Relaxed surfaces of La2RuN2C (Immm)

Miller indices refer to the conventional cell with roughly a = 3.8 Å, b = 3.8 Å, c = 13.2 Å. A slab's termination, or an adsorbate's site, needn't be the most stable one. Unless it was free, the lattice is the bulk crystal's, which may come from another functional.

A (112) slab (12 C, 24 La, 24 N and 12 Ru atoms, net moment 1.3 μB), relaxed in r2SCAN+rVV10 with the first 26 atoms held:
72
Lattice="7.113 0 0 0.2453 10.6635 0 0 0 30.4482" pbc="T T F"
Ru 3.06 3.088 12.756
Ru 3.183 8.419 12.756
La 1.16 0.464 13.498
N 1.097 3.133 13.549
La 1.283 5.796 13.498
N 1.22 8.465 13.549
C 3.591 4.491 13.99
C 3.713 9.823 13.99
N 5.961 0.517 14.432
N 6.084 5.849 14.432
La 5.898 3.186 14.482
La 6.021 8.518 14.482
Ru 3.998 0.563 15.224
Ru 4.121 5.894 15.224
N 2.035 0.608 16.017
La 2.221 3.271 15.966
N 2.158 5.939 16.017
La 2.344 8.602 15.966
C 4.529 1.966 16.458
C 4.652 7.298 16.458
La 6.836 0.661 16.95
N 7.022 3.324 16.9
La 6.959 5.993 16.95
N 7.145 8.656 16.9
Ru 5.059 3.369 17.692
Ru 5.182 8.701 17.692
La 6.215 5.289 8.291
Ru 1.219 8.033 8.343
N 6.525 7.967 8.496
La 6.443 0.617 8.639
N 6.154 2.997 8.849
C 1.91 9.566 8.828
N 4.271 5.454 9.384
N 4.24 0.394 9.512
La 4.355 8.655 9.483
La 3.888 2.976 9.637
Ru 2.533 6.278 9.709
Ru 2.144 0.431 10.221
C 0.922 5.535 10.246
N 7.117 0.387 10.923
La 0.197 2.958 11.056
N 7.113 5.609 11.093
C 2.748 7.236 11.236
La 0.427 8.546 11.157
C 2.525 1.688 11.498
N 5.003 3.063 11.902
N 5.247 8.414 11.872
La 4.84 0.412 12.034
La 4.861 5.791 12.059
La 3.157 0.713 18.415
La 3.381 5.998 18.389
N 3.239 8.726 18.546
N 2.995 3.375 18.576
C 5.717 10.1 18.95
C 5.495 4.553 19.212
La 0.702 3.243 19.291
N 1.129 6.18 19.355
La 0.932 8.831 19.392
N 0.879 0.738 19.525
Ru 5.853 0.694 20.227
C 0.207 6.254 20.202
Ru 5.71 5.51 20.739
La 4.355 8.812 20.811
N 3.757 0.731 20.936
La 3.887 3.134 20.965
N 3.971 6.335 21.064
C 6.332 2.223 21.62
N 2.089 8.792 21.599
La 1.554 0.508 21.809
N 1.717 3.821 21.952
Ru 7.023 3.756 22.105
La 2.027 6.499 22.157

A (112) slab (6 C, 12 La, 12 N and 6 Ru atoms, net moment 0.5 μB), relaxed in r2SCAN+rVV10 with the first 12 atoms held:
36
Lattice="5.3331 0 0 -0.1636 7.1111 0 0 0 29.706" pbc="T T F"
Ru 2.176 2.988 12.756
N 2.176 1.025 13.549
La 4.842 1.149 13.498
C 0.761 3.486 13.99
N 4.679 5.948 14.432
La 2.012 5.823 14.482
Ru 4.679 3.984 15.224
N 4.679 2.021 16.017
La 2.012 2.146 15.966
C 3.264 4.482 16.458
La 4.515 6.819 16.95
N 1.849 6.944 16.9
Ru 2.585 1.055 8.461
N 2.309 6.305 8.609
La 4.934 6.257 8.638
C 0.998 1.68 8.859
N 4.834 4.108 9.541
La 2.125 4.006 9.647
Ru 4.564 2.056 9.934
N 4.926 0.009 10.882
La 2.182 0.182 11.211
C 3.45 2.487 11.385
N 2.102 5.022 11.94
La 4.748 4.82 12.041
Ru 1.902 5.007 17.72
La 4.58 3.104 18.288
N 1.929 2.946 18.638
C 0.531 5.379 19.023
La 1.946 0.714 19.417
N 4.509 0.857 19.62
Ru 4.547 6.011 20.077
La 1.935 3.952 20.884
C 4.559 4.704 21.424
N 2.261 1.785 21.605
La 4.417 1.317 22.018
N 4.733 3.762 22.185
